Relaxed structures from a DFT study of the reaction Si3H8(g) + H* → SiH3* + Si2H6(g) (exchange with a surface group; the molecule's Si atom gives one of its own H atoms to the leaving group, and takes the surface's) at a surface Si atom at a step's edge on H-covered Si(001)-2×1 with unrebonded SB steps

They can include metastable forms and reference structures, such as a clean host or a free molecule. Learned potentials proposed many of the starting structures, and made any amorphous part.

A slab (H108Si207), relaxed in r2SCAN+rVV10 with the first 128 atoms held:
315
Lattice="15.3748 0 0 0 30.7495 0 0 0 27.5" pbc="T T F"
H 1.922 0.789 6
H 5.766 0.789 6
H 9.609 0.789 6
H 13.453 0.789 6
H 1.922 3.055 6
H 5.766 3.055 6
H 9.609 3.055 6
H 13.453 3.055 6
H 1.922 4.633 6
H 5.766 4.633 6
H 9.609 4.633 6
H 13.453 4.633 6
H 1.922 6.899 6
H 5.766 6.899 6
H 9.609 6.899 6
H 13.453 6.899 6
H 1.922 8.476 6
H 5.766 8.476 6
H 9.609 8.476 6
H 13.453 8.476 6
H 1.922 10.742 6
H 5.766 10.742 6
H 9.609 10.742 6
H 13.453 10.742 6
H 1.922 12.32 6
H 5.766 12.32 6
H 9.609 12.32 6
H 13.453 12.32 6
H 1.922 14.586 6
H 5.766 14.586 6
H 9.609 14.586 6
H 13.453 14.586 6
H 1.922 16.164 6
H 5.766 16.164 6
H 9.609 16.164 6
H 13.453 16.164 6
H 1.922 18.43 6
H 5.766 18.43 6
H 9.609 18.43 6
H 13.453 18.43 6
H 1.922 20.007 6
H 5.766 20.007 6
H 9.609 20.007 6
H 13.453 20.007 6
H 1.922 22.273 6
H 5.766 22.273 6
H 9.609 22.273 6
H 13.453 22.273 6
H 1.922 23.851 6
H 5.766 23.851 6
H 9.609 23.851 6
H 13.453 23.851 6
H 1.922 26.117 6
H 5.766 26.117 6
H 9.609 26.117 6
H 13.453 26.117 6
H 1.922 27.695 6
H 5.766 27.695 6
H 9.609 27.695 6
H 13.453 27.695 6
H 1.922 29.961 6
H 5.766 29.961 6
H 9.609 29.961 6
H 13.453 29.961 6
Si 1.922 1.922 6.968
Si 5.766 1.922 6.968
Si 9.609 1.922 6.968
Si 13.453 1.922 6.968
Si 1.922 5.766 6.968
Si 5.766 5.766 6.968
Si 9.609 5.766 6.968
Si 13.453 5.766 6.968
Si 1.922 9.609 6.968
Si 5.766 9.609 6.968
Si 9.609 9.609 6.968
Si 13.453 9.609 6.968
Si 1.922 13.453 6.968
Si 5.766 13.453 6.968
Si 9.609 13.453 6.968
Si 13.453 13.453 6.968
Si 1.922 17.297 6.968
Si 5.766 17.297 6.968
Si 9.609 17.297 6.968
Si 13.453 17.297 6.968
Si 1.922 21.14 6.968
Si 5.766 21.14 6.968
Si 9.609 21.14 6.968
Si 13.453 21.14 6.968
Si 1.922 24.984 6.968
Si 5.766 24.984 6.968
Si 9.609 24.984 6.968
Si 13.453 24.984 6.968
Si 1.922 28.828 6.968
Si 5.766 28.828 6.968
Si 9.609 28.828 6.968
Si 13.453 28.828 6.968
Si 0 1.922 8.327
Si 3.844 1.922 8.327
Si 7.687 1.922 8.327
Si 11.531 1.922 8.327
Si 0 5.766 8.327
Si 3.844 5.766 8.327
Si 7.687 5.766 8.327
Si 11.531 5.766 8.327
Si 0 9.609 8.327
Si 3.844 9.609 8.327
Si 7.687 9.609 8.327
Si 11.531 9.609 8.327
Si 0 13.453 8.327
Si 3.844 13.453 8.327
Si 7.687 13.453 8.327
Si 11.531 13.453 8.327
Si 0 17.297 8.327
Si 3.844 17.297 8.327
Si 7.687 17.297 8.327
Si 11.531 17.297 8.327
Si 0 21.14 8.327
Si 3.844 21.14 8.327
Si 7.687 21.14 8.327
Si 11.531 21.14 8.327
Si 0 24.984 8.327
Si 3.844 24.984 8.327
Si 7.687 24.984 8.327
Si 11.531 24.984 8.327
Si 0 28.828 8.327
Si 3.844 28.828 8.327
Si 7.687 28.828 8.327
Si 11.531 28.828 8.327
Si 0 0.002 9.624
Si 3.844 0.002 9.624
Si 7.688 0.002 9.624
Si 11.531 0.002 9.624
Si 0 7.686 9.625
Si 3.843 7.686 9.626
Si 7.689 7.685 9.623
Si 11.531 7.686 9.624
Si 0.001 3.844 9.746
Si 3.843 3.844 9.746
Si 7.688 3.844 9.745
Si 11.531 3.844 9.746
Si 3.861 11.513 9.714
Si 7.672 11.514 9.713
Si 11.548 11.514 9.714
Si 15.357 11.514 9.714
Si 3.864 15.372 9.686
Si 7.668 15.372 9.685
Si 11.55 15.372 9.686
Si 15.353 15.372 9.685
Si 3.877 19.218 9.682
Si 7.653 19.218 9.682
Si 11.565 19.218 9.682
Si 15.34 19.218 9.682
Si 3.864 23.065 9.687
Si 7.667 23.065 9.686
Si 11.551 23.065 9.687
Si 15.355 23.065 9.687
Si 3.861 26.923 9.714
Si 7.67 26.923 9.714
Si 11.548 26.923 9.714
Si 15.358 26.923 9.715
Si 1.922 0.021 10.932
Si 5.766 0.006 10.932
Si 9.609 0.021 10.932
Si 13.453 0.007 10.933
Si 1.92 7.668 10.936
Si 5.768 7.681 10.93
Si 9.61 7.666 10.932
Si 13.453 7.681 10.932
Si 1.92 15.329 10.991
Si 9.609 15.328 10.994
Si 1.921 19.217 10.954
Si 9.609 19.218 10.953
Si 1.922 23.108 10.995
Si 9.609 23.109 10.995
Si 1.921 11.444 11.051
Si 9.609 11.444 11.053
Si 5.767 11.52 11.138
Si 13.452 11.518 11.139
Si 5.768 15.387 11.097
Si 13.452 15.386 11.099
Si 5.765 19.218 11.126
Si 13.453 19.218 11.126
Si 5.765 23.051 11.1
Si 13.453 23.051 11.1
Si 5.766 26.919 11.14
Si 13.453 26.919 11.141
Si 1.922 26.993 11.053
Si 9.609 26.994 11.052
Si 1.922 3.845 11.155
Si 5.766 3.843 11.151
Si 9.609 3.844 11.154
Si 13.453 3.844 11.152
Si 1.918 13.386 12.329
Si 9.609 13.383 12.335
Si 1.921 17.285 12.268
Si 9.608 17.286 12.269
Si 1.922 21.149 12.268
Si 9.609 21.15 12.268
Si 1.922 25.054 12.335
Si 9.609 25.054 12.334
Si 1.922 1.831 12.417
Si 5.766 1.825 12.411
Si 9.609 1.831 12.417
Si 13.453 1.826 12.412
Si 1.921 5.857 12.421
Si 5.767 5.862 12.41
Si 9.61 5.856 12.417
Si 13.454 5.863 12.413
Si 1.917 9.491 12.403
Si 5.772 9.504 12.403
Si 9.61 9.488 12.399
Si 13.453 9.503 12.406
Si 1.922 28.95 12.399
Si 5.765 28.935 12.408
Si 9.609 28.95 12.399
Si 13.453 28.935 12.408
Si 5.771 13.483 12.491
Si 13.451 13.482 12.493
Si 5.765 17.293 12.523
Si 13.453 17.293 12.523
Si 5.765 21.141 12.522
Si 13.453 21.141 12.522
Si 5.765 24.955 12.496
Si 13.453 24.955 12.496
Si -0.001 1.21 13.629
Si 3.845 1.21 13.629
Si 7.687 1.21 13.629
Si 11.532 1.21 13.629
Si 3.847 6.475 13.63
Si 7.687 6.477 13.629
Si 11.532 6.478 13.629
Si 15.373 6.479 13.635
Si 3.847 8.886 13.607
Si 7.69 8.888 13.626
Si 11.531 8.89 13.623
Si 15.371 8.892 13.63
Si 0 29.548 13.624
Si 3.843 29.548 13.624
Si 7.688 29.548 13.624
Si 11.531 29.548 13.624
Si 0.068 13.477 13.766
Si 3.775 13.482 13.754
Si 7.759 13.478 13.771
Si 11.46 13.48 13.768
Si 0.11 17.293 13.763
Si 3.732 17.291 13.762
Si 7.798 17.296 13.763
Si 11.42 17.296 13.762
Si 0.111 21.136 13.762
Si 3.733 21.135 13.762
Si 7.798 21.138 13.761
Si 11.42 21.138 13.761
Si 0.071 24.955 13.769
Si 3.773 24.954 13.769
Si 7.758 24.956 13.768
Si 11.46 24.956 13.769
H 3.76 12.244 14.592
H 0.078 12.256 14.631
H 7.778 12.258 14.638
H 11.445 12.262 14.639
H 0.087 26.171 14.641
H 3.756 26.17 14.642
H 7.775 26.173 14.641
H 11.444 26.173 14.64
H 3.847 1.738 15.025
H 7.685 1.738 15.026
H 11.535 1.739 15.025
H 15.371 1.739 15.025
H 3.855 5.949 15.027
H 7.683 5.949 15.026
H 15.367 5.948 15.03
H 11.535 5.95 15.026
H 3.855 9.43 14.997
H 7.699 9.418 15.02
H 11.525 9.42 15.018
H 15.366 9.431 15.021
Si 0.715 15.38 14.997
Si 3.126 15.378 14.998
Si 8.402 15.385 14.999
Si 10.814 15.386 14.997
Si 0.718 19.215 14.979
Si 3.125 19.213 14.979
Si 8.405 19.217 14.98
Si 10.812 19.217 14.979
Si 0.716 23.047 14.996
Si 3.127 23.046 14.996
Si 8.403 23.048 14.996
Si 10.815 23.048 14.996
H 0.008 29.018 15.019
H 3.835 29.018 15.019
H 7.695 29.019 15.019
H 11.523 29.018 15.019
H 5.698 10.962 16.126
H 1.978 11.231 16.094
H 1.912 7.852 16.396
H 0.18 15.399 16.39
H 3.662 15.402 16.391
H 7.866 15.404 16.392
H 11.351 15.404 16.39
H 0.182 19.216 16.373
H 3.662 19.214 16.372
H 7.869 19.218 16.373
H 11.349 19.218 16.373
H 0.18 23.029 16.389
H 3.663 23.029 16.389
H 7.867 23.031 16.389
H 11.351 23.031 16.389
H 5 13.082 17.041
Si 4.94 11.608 17.228
H 4.135 7.943 17.313
Si 2.741 10.808 17.3
Si 2.751 8.464 17.46
H 5.607 11.271 18.513
H 2.058 11.389 18.489
H 2.229 8.029 18.782

A slab (H108Si207), relaxed in r2SCAN+rVV10 with the first 128 atoms held:
315
Lattice="15.3748 0 0 0 30.7495 0 0 0 27.5" pbc="T T F"
H 1.922 0.789 6
H 5.766 0.789 6
H 9.609 0.789 6
H 13.453 0.789 6
H 1.922 3.055 6
H 5.766 3.055 6
H 9.609 3.055 6
H 13.453 3.055 6
H 1.922 4.633 6
H 5.766 4.633 6
H 9.609 4.633 6
H 13.453 4.633 6
H 1.922 6.899 6
H 5.766 6.899 6
H 9.609 6.899 6
H 13.453 6.899 6
H 1.922 8.476 6
H 5.766 8.476 6
H 9.609 8.476 6
H 13.453 8.476 6
H 1.922 10.742 6
H 5.766 10.742 6
H 9.609 10.742 6
H 13.453 10.742 6
H 1.922 12.32 6
H 5.766 12.32 6
H 9.609 12.32 6
H 13.453 12.32 6
H 1.922 14.586 6
H 5.766 14.586 6
H 9.609 14.586 6
H 13.453 14.586 6
H 1.922 16.164 6
H 5.766 16.164 6
H 9.609 16.164 6
H 13.453 16.164 6
H 1.922 18.43 6
H 5.766 18.43 6
H 9.609 18.43 6
H 13.453 18.43 6
H 1.922 20.007 6
H 5.766 20.007 6
H 9.609 20.007 6
H 13.453 20.007 6
H 1.922 22.273 6
H 5.766 22.273 6
H 9.609 22.273 6
H 13.453 22.273 6
H 1.922 23.851 6
H 5.766 23.851 6
H 9.609 23.851 6
H 13.453 23.851 6
H 1.922 26.117 6
H 5.766 26.117 6
H 9.609 26.117 6
H 13.453 26.117 6
H 1.922 27.695 6
H 5.766 27.695 6
H 9.609 27.695 6
H 13.453 27.695 6
H 1.922 29.961 6
H 5.766 29.961 6
H 9.609 29.961 6
H 13.453 29.961 6
Si 1.922 1.922 6.968
Si 5.766 1.922 6.968
Si 9.609 1.922 6.968
Si 13.453 1.922 6.968
Si 1.922 5.766 6.968
Si 5.766 5.766 6.968
Si 9.609 5.766 6.968
Si 13.453 5.766 6.968
Si 1.922 9.609 6.968
Si 5.766 9.609 6.968
Si 9.609 9.609 6.968
Si 13.453 9.609 6.968
Si 1.922 13.453 6.968
Si 5.766 13.453 6.968
Si 9.609 13.453 6.968
Si 13.453 13.453 6.968
Si 1.922 17.297 6.968
Si 5.766 17.297 6.968
Si 9.609 17.297 6.968
Si 13.453 17.297 6.968
Si 1.922 21.14 6.968
Si 5.766 21.14 6.968
Si 9.609 21.14 6.968
Si 13.453 21.14 6.968
Si 1.922 24.984 6.968
Si 5.766 24.984 6.968
Si 9.609 24.984 6.968
Si 13.453 24.984 6.968
Si 1.922 28.828 6.968
Si 5.766 28.828 6.968
Si 9.609 28.828 6.968
Si 13.453 28.828 6.968
Si 0 1.922 8.327
Si 3.844 1.922 8.327
Si 7.687 1.922 8.327
Si 11.531 1.922 8.327
Si 0 5.766 8.327
Si 3.844 5.766 8.327
Si 7.687 5.766 8.327
Si 11.531 5.766 8.327
Si 0 9.609 8.327
Si 3.844 9.609 8.327
Si 7.687 9.609 8.327
Si 11.531 9.609 8.327
Si 0 13.453 8.327
Si 3.844 13.453 8.327
Si 7.687 13.453 8.327
Si 11.531 13.453 8.327
Si 0 17.297 8.327
Si 3.844 17.297 8.327
Si 7.687 17.297 8.327
Si 11.531 17.297 8.327
Si 0 21.14 8.327
Si 3.844 21.14 8.327
Si 7.687 21.14 8.327
Si 11.531 21.14 8.327
Si 0 24.984 8.327
Si 3.844 24.984 8.327
Si 7.687 24.984 8.327
Si 11.531 24.984 8.327
Si 0 28.828 8.327
Si 3.844 28.828 8.327
Si 7.687 28.828 8.327
Si 11.531 28.828 8.327
Si 0 0.002 9.624
Si 3.844 0.002 9.625
Si 7.687 0.002 9.624
Si 11.531 0.002 9.624
Si -0.001 7.685 9.623
Si 3.844 7.686 9.626
Si 7.689 7.685 9.623
Si 11.532 7.686 9.624
Si 0.001 3.844 9.746
Si 3.843 3.844 9.746
Si 7.688 3.844 9.746
Si 11.531 3.844 9.746
Si 3.861 11.513 9.714
Si 7.671 11.514 9.714
Si 11.548 11.513 9.714
Si 15.356 11.514 9.713
Si 3.865 15.371 9.687
Si 7.666 15.371 9.687
Si 11.552 15.372 9.685
Si 15.353 15.372 9.686
Si 3.878 19.218 9.682
Si 7.653 19.218 9.682
Si 11.565 19.218 9.682
Si 15.34 19.218 9.682
Si 3.864 23.065 9.686
Si 7.667 23.065 9.687
Si 11.551 23.065 9.686
Si 15.355 23.065 9.687
Si 3.861 26.923 9.715
Si 7.67 26.923 9.715
Si 11.548 26.923 9.715
Si 15.358 26.923 9.715
Si 1.922 0.021 10.932
Si 5.766 0.007 10.933
Si 9.609 0.021 10.932
Si 13.453 0.007 10.932
Si 1.919 7.665 10.93
Si 5.768 7.68 10.933
Si 9.61 7.666 10.931
Si 13.453 7.68 10.933
Si 1.92 11.447 11.049
Si 1.921 15.33 10.992
Si 9.61 15.33 10.992
Si 1.922 19.218 10.954
Si 9.609 19.218 10.954
Si 1.922 23.109 10.995
Si 9.609 23.109 10.995
Si 9.61 11.444 11.051
Si 5.767 11.52 11.139
Si 13.453 11.518 11.14
Si 5.765 15.381 11.105
Si 13.453 15.385 11.1
Si 5.765 19.217 11.126
Si 13.453 19.218 11.125
Si 5.766 23.05 11.1
Si 13.453 23.051 11.1
Si 5.765 26.919 11.14
Si 13.453 26.919 11.14
Si 1.922 26.994 11.052
Si 9.609 26.994 11.052
Si 1.922 3.845 11.155
Si 5.765 3.845 11.152
Si 9.61 3.844 11.154
Si 13.453 3.844 11.152
Si 1.919 13.386 12.33
Si 9.611 13.386 12.329
Si 1.921 17.287 12.268
Si 9.609 17.286 12.269
Si 1.922 21.15 12.268
Si 9.609 21.15 12.268
Si 1.922 25.055 12.335
Si 9.609 25.054 12.335
Si 1.922 1.831 12.417
Si 5.766 1.826 12.412
Si 9.609 1.831 12.416
Si 13.453 1.825 12.411
Si 1.921 5.858 12.418
Si 5.766 5.863 12.415
Si 9.61 5.857 12.416
Si 13.454 5.862 12.413
Si 1.914 9.49 12.392
Si 5.773 9.504 12.404
Si 9.611 9.488 12.397
Si 13.454 9.502 12.407
Si 1.922 28.95 12.399
Si 5.765 28.935 12.408
Si 9.609 28.95 12.399
Si 13.453 28.935 12.408
Si 5.765 13.475 12.504
Si 13.452 13.48 12.496
Si 5.765 17.292 12.523
Si 13.452 17.294 12.522
Si 5.765 21.141 12.522
Si 13.453 21.142 12.522
Si 5.766 24.955 12.496
Si 13.453 24.955 12.496
Si -0.001 1.21 13.629
Si 3.845 1.21 13.629
Si 7.687 1.21 13.629
Si 11.532 1.21 13.628
Si 0 6.478 13.632
Si 3.843 6.479 13.631
Si 7.688 6.476 13.632
Si 11.532 6.478 13.629
Si 0 8.89 13.627
Si 3.842 8.891 13.598
Si 7.692 8.887 13.624
Si 11.531 8.889 13.623
Si 0.001 29.548 13.624
Si 3.843 29.548 13.624
Si 7.688 29.548 13.624
Si 11.531 29.548 13.624
Si 0.071 13.479 13.767
Si 3.765 13.476 13.768
Si 7.766 13.476 13.767
Si 11.459 13.479 13.767
Si 0.11 17.296 13.761
Si 3.732 17.295 13.762
Si 7.798 17.294 13.764
Si 11.42 17.296 13.762
Si 0.111 21.138 13.761
Si 3.733 21.137 13.761
Si 7.798 21.137 13.762
Si 11.42 21.138 13.761
Si 0.071 24.956 13.769
Si 3.773 24.956 13.769
Si 7.758 24.955 13.769
Si 11.46 24.956 13.769
H 0.09 12.26 14.637
H 3.722 12.254 14.632
H 7.806 12.254 14.629
H 11.439 12.261 14.637
H 0.087 26.173 14.641
H 3.757 26.172 14.641
H 7.774 26.172 14.641
H 11.444 26.172 14.641
H 3.847 1.738 15.025
H 7.684 1.739 15.025
H 11.534 1.738 15.025
H 15.371 1.739 15.025
H 3.843 5.949 15.026
H 7.691 5.945 15.027
H 15.371 5.946 15.027
H 11.534 5.95 15.026
H 0.004 9.426 15.02
H 7.715 9.422 15.018
H 11.522 9.42 15.018
H 3.832 9.464 14.977
Si 0.714 15.386 14.996
Si 3.125 15.384 14.997
Si 8.404 15.383 14.998
Si 10.816 15.386 14.997
Si 0.718 19.217 14.979
Si 3.125 19.216 14.979
Si 8.405 19.216 14.98
Si 10.813 19.217 14.98
Si 0.716 23.048 14.996
Si 3.127 23.048 14.996
Si 8.403 23.048 14.996
Si 10.814 23.048 14.996
H 0.008 29.018 15.019
H 3.836 29.019 15.019
H 7.696 29.018 15.019
H 11.523 29.019 15.019
H 5.713 11.294 15.877
H 5.594 7.738 16.265
H 0.177 15.404 16.389
H 3.661 15.404 16.39
H 7.868 15.398 16.391
H 11.353 15.404 16.389
H 0.181 19.218 16.373
H 3.662 19.217 16.373
H 7.869 19.217 16.373
H 11.35 19.218 16.373
H 0.18 23.03 16.389
H 3.663 23.03 16.389
H 7.867 23.03 16.389
H 11.35 23.03 16.389
H 2.165 7.69 16.494
H 2.309 10.037 17.017
Si 6 10.735 17.222
Si 5.114 8.577 17.398
Si 2.767 8.682 17.423
H 7.468 10.759 17.445
H 5.354 11.609 18.237
H 5.595 7.947 18.658
H 2.261 8.416 18.795

A slab (H108Si207), relaxed in r2SCAN+rVV10 with the first 128 atoms held:
315
Lattice="15.3748 0 0 0 30.7495 0 0 0 27.5" pbc="T T F"
H 1.922 0.789 6
H 5.766 0.789 6
H 9.609 0.789 6
H 13.453 0.789 6
H 1.922 3.055 6
H 5.766 3.055 6
H 9.609 3.055 6
H 13.453 3.055 6
H 1.922 4.633 6
H 5.766 4.633 6
H 9.609 4.633 6
H 13.453 4.633 6
H 1.922 6.899 6
H 5.766 6.899 6
H 9.609 6.899 6
H 13.453 6.899 6
H 1.922 8.476 6
H 5.766 8.476 6
H 9.609 8.476 6
H 13.453 8.476 6
H 1.922 10.742 6
H 5.766 10.742 6
H 9.609 10.742 6
H 13.453 10.742 6
H 1.922 12.32 6
H 5.766 12.32 6
H 9.609 12.32 6
H 13.453 12.32 6
H 1.922 14.586 6
H 5.766 14.586 6
H 9.609 14.586 6
H 13.453 14.586 6
H 1.922 16.164 6
H 5.766 16.164 6
H 9.609 16.164 6
H 13.453 16.164 6
H 1.922 18.43 6
H 5.766 18.43 6
H 9.609 18.43 6
H 13.453 18.43 6
H 1.922 20.007 6
H 5.766 20.007 6
H 9.609 20.007 6
H 13.453 20.007 6
H 1.922 22.273 6
H 5.766 22.273 6
H 9.609 22.273 6
H 13.453 22.273 6
H 1.922 23.851 6
H 5.766 23.851 6
H 9.609 23.851 6
H 13.453 23.851 6
H 1.922 26.117 6
H 5.766 26.117 6
H 9.609 26.117 6
H 13.453 26.117 6
H 1.922 27.695 6
H 5.766 27.695 6
H 9.609 27.695 6
H 13.453 27.695 6
H 1.922 29.961 6
H 5.766 29.961 6
H 9.609 29.961 6
H 13.453 29.961 6
Si 1.922 1.922 6.968
Si 5.766 1.922 6.968
Si 9.609 1.922 6.968
Si 13.453 1.922 6.968
Si 1.922 5.766 6.968
Si 5.766 5.766 6.968
Si 9.609 5.766 6.968
Si 13.453 5.766 6.968
Si 1.922 9.609 6.968
Si 5.766 9.609 6.968
Si 9.609 9.609 6.968
Si 13.453 9.609 6.968
Si 1.922 13.453 6.968
Si 5.766 13.453 6.968
Si 9.609 13.453 6.968
Si 13.453 13.453 6.968
Si 1.922 17.297 6.968
Si 5.766 17.297 6.968
Si 9.609 17.297 6.968
Si 13.453 17.297 6.968
Si 1.922 21.14 6.968
Si 5.766 21.14 6.968
Si 9.609 21.14 6.968
Si 13.453 21.14 6.968
Si 1.922 24.984 6.968
Si 5.766 24.984 6.968
Si 9.609 24.984 6.968
Si 13.453 24.984 6.968
Si 1.922 28.828 6.968
Si 5.766 28.828 6.968
Si 9.609 28.828 6.968
Si 13.453 28.828 6.968
Si 0 1.922 8.327
Si 3.844 1.922 8.327
Si 7.687 1.922 8.327
Si 11.531 1.922 8.327
Si 0 5.766 8.327
Si 3.844 5.766 8.327
Si 7.687 5.766 8.327
Si 11.531 5.766 8.327
Si 0 9.609 8.327
Si 3.844 9.609 8.327
Si 7.687 9.609 8.327
Si 11.531 9.609 8.327
Si 0 13.453 8.327
Si 3.844 13.453 8.327
Si 7.687 13.453 8.327
Si 11.531 13.453 8.327
Si 0 17.297 8.327
Si 3.844 17.297 8.327
Si 7.687 17.297 8.327
Si 11.531 17.297 8.327
Si 0 21.14 8.327
Si 3.844 21.14 8.327
Si 7.687 21.14 8.327
Si 11.531 21.14 8.327
Si 0 24.984 8.327
Si 3.844 24.984 8.327
Si 7.687 24.984 8.327
Si 11.531 24.984 8.327
Si 0 28.828 8.327
Si 3.844 28.828 8.327
Si 7.687 28.828 8.327
Si 11.531 28.828 8.327
Si 0 0.002 9.624
Si 3.844 0.002 9.624
Si 7.688 0.002 9.624
Si 11.531 0.002 9.624
Si 0.001 7.686 9.625
Si 3.845 7.686 9.626
Si 7.687 7.686 9.625
Si 11.532 7.686 9.624
Si 0.001 3.844 9.746
Si 3.843 3.844 9.746
Si 7.688 3.844 9.746
Si 11.531 3.844 9.746
Si 3.86 11.513 9.714
Si 7.67 11.513 9.714
Si 11.549 11.513 9.713
Si 15.358 11.513 9.714
Si 3.861 15.373 9.684
Si 7.666 15.372 9.686
Si 11.554 15.373 9.684
Si 15.354 15.372 9.686
Si 3.878 19.218 9.682
Si 7.653 19.218 9.683
Si 11.565 19.218 9.683
Si 15.34 19.218 9.683
Si 3.864 23.065 9.687
Si 7.667 23.065 9.687
Si 11.551 23.065 9.687
Si 15.354 23.065 9.687
Si 3.861 26.923 9.715
Si 7.67 26.923 9.715
Si 11.548 26.923 9.715
Si 15.358 26.923 9.715
Si 1.922 0.021 10.932
Si 5.766 0.007 10.932
Si 9.609 0.021 10.932
Si 13.453 0.006 10.932
Si 1.923 7.667 10.932
Si 5.766 7.684 10.936
Si 9.61 7.667 10.931
Si 13.453 7.681 10.933
Si 9.61 11.442 11.048
Si 1.921 15.329 10.993
Si 9.612 15.332 10.988
Si 1.922 19.218 10.954
Si 9.609 19.217 10.955
Si 1.922 23.109 10.995
Si 9.609 23.108 10.995
Si 1.922 11.444 11.053
Si 5.764 11.517 11.14
Si 13.454 11.518 11.139
Si 5.761 15.388 11.096
Si 13.453 15.386 11.099
Si 5.765 19.217 11.126
Si 13.452 19.217 11.126
Si 5.766 23.05 11.1
Si 13.453 23.05 11.1
Si 5.766 26.919 11.141
Si 13.453 26.918 11.141
Si 1.922 26.994 11.052
Si 9.609 26.993 11.053
Si 1.922 3.844 11.154
Si 5.766 3.845 11.152
Si 9.61 3.844 11.154
Si 13.453 3.844 11.152
Si 1.921 13.385 12.333
Si 9.615 13.387 12.32
Si 1.921 17.286 12.268
Si 9.61 17.284 12.27
Si 1.922 21.15 12.268
Si 9.609 21.148 12.269
Si 1.922 25.054 12.334
Si 9.609 25.053 12.335
Si 1.922 1.831 12.416
Si 5.766 1.826 12.411
Si 9.609 1.831 12.416
Si 13.453 1.826 12.411
Si 1.923 5.857 12.417
Si 5.766 5.863 12.413
Si 9.61 5.857 12.416
Si 13.453 5.863 12.412
Si 1.923 9.488 12.4
Si 5.767 9.505 12.415
Si 9.611 9.489 12.396
Si 13.454 9.503 12.409
Si 1.922 28.949 12.399
Si 5.766 28.935 12.408
Si 9.609 28.949 12.399
Si 13.453 28.935 12.408
Si 5.757 13.483 12.488
Si 13.453 13.481 12.494
Si 5.764 17.292 12.522
Si 13.451 17.293 12.523
Si 5.765 21.141 12.522
Si 13.452 21.141 12.522
Si 5.766 24.955 12.496
Si 13.453 24.955 12.496
Si -0.001 1.21 13.629
Si 3.845 1.21 13.628
Si 7.687 1.21 13.629
Si 11.532 1.21 13.629
Si 0 6.478 13.629
Si 3.845 6.478 13.63
Si 7.688 6.479 13.629
Si 11.532 6.479 13.629
Si 0.001 8.889 13.624
Si 3.842 8.89 13.628
Si 7.694 8.89 13.625
Si 11.53 8.891 13.624
Si 0.001 29.548 13.624
Si 3.843 29.548 13.624
Si 7.688 29.548 13.624
Si 11.531 29.548 13.624
Si 7.757 13.48 13.737
Si 0.07 13.48 13.767
Si 3.769 13.478 13.771
Si 11.46 13.473 13.764
Si 0.11 17.297 13.761
Si 3.732 17.295 13.762
Si 7.797 17.288 13.762
Si 11.42 17.289 13.766
Si 0.11 21.138 13.761
Si 3.733 21.137 13.761
Si 7.798 21.134 13.762
Si 11.42 21.135 13.762
Si 0.071 24.956 13.769
Si 3.773 24.956 13.769
Si 7.758 24.953 13.769
Si 11.46 24.954 13.769
H 7.776 12.231 14.56
H 11.445 12.248 14.623
H 0.087 12.262 14.637
H 3.743 12.254 14.633
H 0.087 26.173 14.64
H 3.756 26.172 14.641
H 7.775 26.169 14.643
H 11.443 26.17 14.642
H 3.847 1.739 15.025
H 7.684 1.739 15.025
H 11.534 1.738 15.025
H 15.372 1.739 15.025
H 3.847 5.949 15.027
H 15.373 5.95 15.026
H 7.687 5.951 15.026
H 11.534 5.951 15.026
H 0.009 9.419 15.02
H 3.829 9.419 15.023
H 7.715 9.419 15.021
H 11.519 9.423 15.019
Si 0.714 15.386 14.996
Si 3.125 15.385 14.999
Si 8.404 15.37 14.992
Si 10.814 15.375 14.999
Si 0.718 19.217 14.979
Si 3.125 19.216 14.979
Si 8.405 19.211 14.98
Si 10.812 19.213 14.98
Si 0.716 23.048 14.996
Si 3.127 23.048 14.996
Si 8.403 23.045 14.996
Si 10.815 23.046 14.996
H 0.008 29.018 15.019
H 3.836 29.019 15.019
H 7.695 29.019 15.019
H 11.523 29.018 15.019
H 5.961 11.067 16.112
H 0.176 15.405 16.388
H 3.657 15.407 16.393
H 7.868 15.385 16.385
H 11.342 15.39 16.396
H 0.181 19.217 16.372
H 3.662 19.217 16.373
H 7.868 19.212 16.373
H 11.348 19.216 16.374
H 0.18 23.03 16.389
H 3.663 23.03 16.389
H 7.868 23.028 16.389
H 11.35 23.028 16.389
H 9.379 12.675 16.547
H 5.86 13.453 16.46
Si 6.265 12.159 17.073
Si 8.528 12.215 17.68
H 8.97 10.841 18.045
H 5.444 11.951 18.295
H 8.331 14.991 19.204
Si 8.848 13.633 19.508
H 10.289 13.74 19.855
H 8.113 13.103 20.684
